Relaxed structures: Fm-3m AgBr(100) on Fm-3m PbS(100)

5 cells of AgBr(100) on 5 of PbS(100), with [03-1] along [01-3]; the film is strained by +3.6% and +3.6% in the plane and −3.0% along its normal. The learned potential PET-MAD placed the film on the substrate, for up to three pairs of terminations. DFT then relaxed up to 6 Å on each side of the interface, with the rest of the substrate held and the rest of the film rigid, and the same atoms of each slab alone.

The interface (40 Ag, 40 Br, 40 Pb and 40 S atoms), relaxed in r2SCAN+rVV10:
160
Lattice="4.2033 8.4066 0 -8.4066 4.2033 0 0 0 57.6" pbc="T T F"
Pb -2.097 2.104 7.071
S -8.4 4.211 7.117
S -4.197 4.211 7.117
S 0.006 4.211 7.117
Pb -6.3 6.307 7.071
Pb -2.097 6.307 7.071
Pb 2.106 6.307 7.071
S -4.197 8.414 7.117
S 0.006 8.414 7.117
Pb -2.097 10.511 7.071
S -2.096 2.099 9.848
S -6.3 6.302 9.848
S -2.096 6.302 9.848
S 2.107 6.302 9.848
S -2.096 10.505 9.848
Pb -4.201 4.201 9.892
Pb 0.003 4.201 9.892
Pb -4.201 8.404 9.892
Pb 0.003 8.404 9.892
Pb -4.201 12.607 9.892
S 0 0 13.001
Pb -2.102 2.102 13.001
S -4.203 4.203 13.001
S 0 4.203 13.001
Pb -6.305 6.305 13.001
Pb -2.102 6.305 13.001
Pb 2.102 6.305 13.001
S -4.203 8.407 13.001
S 0 8.407 13.001
Pb -2.102 10.508 13.001
Pb 0 0 15.973
S -2.102 2.102 15.973
Pb -4.203 4.203 15.973
Pb 0 4.203 15.973
S -6.305 6.305 15.973
S -2.102 6.305 15.973
S 2.102 6.305 15.973
Pb -4.203 8.407 15.973
Pb 0 8.407 15.973
S -2.102 10.508 15.973
S 0 0 18.945
Pb -2.102 2.102 18.945
S -4.203 4.203 18.945
S 0 4.203 18.945
Pb -6.305 6.305 18.945
Pb -2.102 6.305 18.945
Pb 2.102 6.305 18.945
S -4.203 8.407 18.945
S 0 8.407 18.945
Pb -2.102 10.508 18.945
Pb 0 0 21.917
S -2.102 2.102 21.917
Pb -4.203 4.203 21.917
Pb 0 4.203 21.917
S -6.305 6.305 21.917
S -2.102 6.305 21.917
S 2.102 6.305 21.917
Pb -4.203 8.407 21.917
Pb 0 8.407 21.917
S -2.102 10.508 21.917
S -0.013 4.177 24.931
Pb 2.093 6.293 24.947
S -4.19 8.415 24.931
Pb -2.098 2.092 25.008
Pb -6.302 6.299 24.96
Pb -2.105 6.296 24.983
Pb -2.109 10.5 24.997
S -4.203 12.604 24.997
S -4.195 4.17 25.145
S -0.008 8.428 25.114
S -6.276 6.333 27.732
S 2.084 6.283 27.706
Pb -0.012 4.234 27.786
S -2.092 6.303 27.752
Pb -4.217 8.35 27.788
Pb 4.184 8.377 27.837
Pb 0.015 8.352 27.927
S -2.121 10.525 27.942
S -2.054 2.074 27.96
Pb -4.256 4.226 27.952
Ag -1.35 1.644 30.486
Ag -2.855 10.756 30.479
Br -0.697 4.699 30.896
Br -3.537 7.791 30.896
Ag -6.344 8.155 30.942
Ag -3.861 4.953 30.959
Br -6.787 5.282 30.981
Br 2.674 7.133 30.985
Ag -0.132 7.498 30.978
Br -0.003 10.411 30.989
Br -1.299 1.672 33.599
Br -2.912 10.781 33.632
Ag -0.856 4.518 33.681
Br -3.774 4.992 33.697
Ag -6.833 5.328 33.702
Ag 2.599 7.122 33.701
Br -0.465 7.455 33.7
Ag -3.383 7.947 33.675
Br -6.325 8.337 33.718
Ag -0.016 10.436 33.72
Ag -1.271 1.604 36.455
Br -0.851 4.546 36.455
Ag -3.793 4.966 36.455
Br -6.736 5.387 36.455
Br 2.512 7.068 36.455
Ag -0.431 7.489 36.455
Br -3.373 7.909 36.455
Ag -6.315 8.329 36.455
Br -0.01 10.431 36.455
Ag -2.953 10.851 36.455
Br -1.271 1.604 39.24
Ag -0.851 4.546 39.24
Br -3.793 4.966 39.24
Ag -6.736 5.387 39.24
Ag 2.512 7.068 39.24
Br -0.431 7.489 39.24
Ag -3.373 7.909 39.24
Br -6.315 8.329 39.24
Ag -0.01 10.431 39.24
Br -2.953 10.851 39.24
Ag -1.271 1.604 42.025
Br -0.851 4.546 42.025
Ag -3.793 4.966 42.025
Br -6.736 5.387 42.025
Br 2.512 7.068 42.025
Ag -0.431 7.489 42.025
Br -3.373 7.909 42.025
Ag -6.315 8.329 42.025
Br -0.01 10.431 42.025
Ag -2.953 10.851 42.025
Br -1.271 1.604 44.809
Ag -0.851 4.546 44.809
Br -3.793 4.966 44.809
Ag -6.736 5.387 44.809
Ag 2.512 7.068 44.809
Br -0.431 7.489 44.809
Ag -3.373 7.909 44.809
Br -6.315 8.329 44.809
Ag -0.01 10.431 44.809
Br -2.953 10.851 44.809
Br -0.838 4.554 47.543
Br -6.723 5.395 47.543
Br 2.525 7.076 47.543
Br -3.36 7.917 47.543
Br 0.003 10.439 47.543
Ag -1.252 1.617 47.702
Ag -3.774 4.979 47.702
Ag -0.411 7.501 47.702
Ag -6.296 8.342 47.702
Ag -2.933 10.864 47.702
Ag -0.84 4.55 50.269
Ag -6.725 5.39 50.269
Ag 2.522 7.072 50.269
Ag -3.362 7.912 50.269
Ag 0 10.434 50.269
Br -1.264 1.608 50.498
Br -3.786 4.971 50.498
Br -0.423 7.493 50.498
Br -6.308 8.334 50.498
Br -2.945 10.856 50.498

The strained slab of Fm-3m AgBr(100) alone (40 Ag and 40 Br atoms), relaxed in r2SCAN+rVV10:
80
Lattice="4.2033 8.4066 0 -8.4066 4.2033 0 0 0 33.6" pbc="T T F"
Br -0.459 4.155 6.901
Br -3.403 8.043 6.935
Br -4.075 2.228 6.989
Br 2.88 6.898 6.999
Br -6.635 5.218 7.069
Ag -0.927 1.428 7.151
Ag -6.116 8.049 7.152
Ag -2.625 10.795 7.162
Ag -2.339 5.771 7.794
Ag 0.939 8.385 7.997
Ag -4.194 2.097 9.817
Ag -0.764 4.346 9.805
Ag -6.712 5.3 9.821
Ag 2.664 6.893 9.849
Ag -3.398 7.88 9.802
Br -3.826 4.918 9.924
Br -0.534 7.245 9.898
Br -6.287 8.271 9.947
Br -1.272 1.516 9.955
Br -2.875 10.734 9.96
Ag -1.264 1.53 12.67
Br -0.844 4.473 12.67
Ag -3.786 4.893 12.67
Br -6.728 5.313 12.67
Br 2.519 6.995 12.67
Ag -0.423 7.415 12.67
Br -3.366 7.835 12.67
Ag -6.308 8.256 12.67
Br -0.003 10.357 12.67
Ag -2.945 10.778 12.67
Br -1.264 1.53 15.455
Ag -0.844 4.473 15.455
Br -3.786 4.893 15.455
Ag -6.728 5.313 15.455
Ag 2.519 6.995 15.455
Br -0.423 7.415 15.455
Ag -3.366 7.835 15.455
Br -6.308 8.256 15.455
Ag -0.003 10.357 15.455
Br -2.945 10.778 15.455
Ag -1.264 1.53 18.24
Br -0.844 4.473 18.24
Ag -3.786 4.893 18.24
Br -6.728 5.313 18.24
Br 2.519 6.995 18.24
Ag -0.423 7.415 18.24
Br -3.366 7.835 18.24
Ag -6.308 8.256 18.24
Br -0.003 10.357 18.24
Ag -2.945 10.778 18.24
Br -1.264 1.53 21.025
Ag -0.844 4.473 21.025
Br -3.786 4.893 21.025
Ag -6.728 5.313 21.025
Ag 2.519 6.995 21.025
Br -0.423 7.415 21.025
Ag -3.366 7.835 21.025
Br -6.308 8.256 21.025
Ag -0.003 10.357 21.025
Br -2.945 10.778 21.025
Br -0.831 4.481 23.758
Br -6.715 5.322 23.758
Br 2.532 7.003 23.758
Br -3.353 7.843 23.758
Br 0.01 10.366 23.758
Ag -1.244 1.543 23.917
Ag -3.766 4.906 23.917
Ag -0.404 7.428 23.917
Ag -6.288 8.268 23.917
Ag -2.926 10.79 23.917
Ag -0.833 4.476 26.485
Ag -6.718 5.317 26.485
Ag 2.53 6.998 26.485
Ag -3.355 7.839 26.485
Ag 0.008 10.361 26.485
Br -1.256 1.535 26.713
Br -3.778 4.898 26.713
Br -0.416 7.42 26.713
Br -6.3 8.26 26.713
Br -2.938 10.782 26.713
